Relaxed structures: GaSb/In0.5Al0.5As0.8125Sb0.1875 on GaSb(001)

Each layer is strained to the substrate's lattice, and an alloy is one quasirandom cell.

A superlattice of the two layers (Al12As19Ga24In12Sb29), relaxed in r2SCAN:
96
Lattice="8.6394 0 0 0 8.6394 0 0 0 35.717" pbc="T T T"
Ga 4.342 8.612 0.743
Ga 8.636 0.079 0.774
Ga 0.028 4.229 0.834
Ga 4.316 4.328 0.809
Sb 6.482 0.009 2.303
Sb 2.177 4.312 2.348
Sb 6.486 4.296 2.324
Sb 2.175 8.628 2.276
Ga 2.191 2.134 3.832
Ga 2.159 6.489 3.834
Ga 6.496 6.476 3.818
Ga 6.462 2.15 3.853
Sb 0.011 2.149 5.343
Sb 4.329 6.482 5.348
Sb 4.32 2.15 5.387
Sb 0.003 6.482 5.36
Ga 0.002 0.001 6.881
Ga 0.004 4.313 6.874
Ga 4.319 4.325 6.886
Ga 4.322 8.628 6.894
Sb 2.158 4.322 8.412
Sb 6.484 4.32 8.407
Sb 2.156 8.635 8.409
Sb 6.485 8.637 8.405
Ga 2.156 2.156 9.934
Ga 6.481 2.154 9.928
Ga 2.153 6.482 9.938
Ga 6.484 6.484 9.932
Sb 4.321 2.148 11.45
Sb 8.634 2.155 11.461
Sb 4.32 6.494 11.453
Sb 8.635 6.486 11.465
Ga 4.325 4.319 12.947
Ga 4.315 0.003 13.004
Ga 8.638 0.001 13.001
Ga 8.626 4.321 12.977
Sb 2.153 0.008 14.537
Sb 6.478 0.001 14.531
Sb 2.169 4.316 14.456
Sb 6.46 4.326 14.497
Ga 2.156 2.202 16.03
Ga 6.466 2.177 16.037
Ga 2.172 6.443 16.006
Ga 6.453 6.471 16.048
Sb 8.632 2.26 17.549
Sb 0.012 6.389 17.512
Sb 4.307 2.188 17.563
Sb 4.29 6.468 17.583
Al 4.214 0.023 19.081
In 0.076 8.628 19.147
Al 4.318 4.316 19.155
Al 8.621 4.345 19.189
As 2.168 4.304 20.445
As 6.45 4.386 20.512
As 2.283 0.025 20.586
Sb 6.347 8.575 20.631
Al 6.332 6.334 22.036
In 2.297 6.436 22.011
In 2.193 2.213 22.087
In 6.464 2.282 22.148
Sb 8.547 6.471 23.457
As 0.021 2.183 23.609
As 4.424 6.342 23.593
As 4.313 2.286 23.664
Al 4.345 4.319 25.049
In 4.362 8.633 25.019
In 8.6 0.043 25.139
In 8.618 4.293 25.163
As 2.309 4.411 26.438
As 2.201 8.567 26.547
As 6.329 4.299 26.558
As 6.436 0.035 26.67
Al 2.306 6.446 27.829
In 2.213 2.216 27.931
Al 6.336 6.458 27.866
Al 6.42 2.201 27.957
Sb 0.013 6.362 29.178
As 8.536 2.291 29.283
As 4.304 6.465 29.316
As 4.418 2.177 29.412
Al 4.265 8.635 30.63
In 0.051 0.06 30.693
Al 4.335 4.323 30.703
Al 8.605 4.256 30.78
As 2.181 4.276 31.986
As 2.288 0.033 32.077
As 6.44 4.384 32.107
Sb 6.366 8.554 32.219
In 2.27 6.446 33.508
In 2.22 2.185 33.622
Al 6.365 6.329 33.638
In 6.447 2.265 33.712
As 0.033 2.178 35.148
As 4.386 6.425 35.116
Sb 8.589 6.445 35.08
As 4.308 2.183 35.234
